Relaxed crystal structures

CuMn2O6 (Pnnm), relaxed in r2SCAN+U:
{"group": "Pnnm", "cell": {"a": 4.249, "b": 4.534, "c": 8.684}, "sites": [["Cu", "2a", 0, 0, 0], ["Mn", "4e", 0, 0, 0.3351], ["O", "4g", 0.2711, 0.3472, 0], ["O", "8h", 0.2423, 0.8372, 0.1729]]}
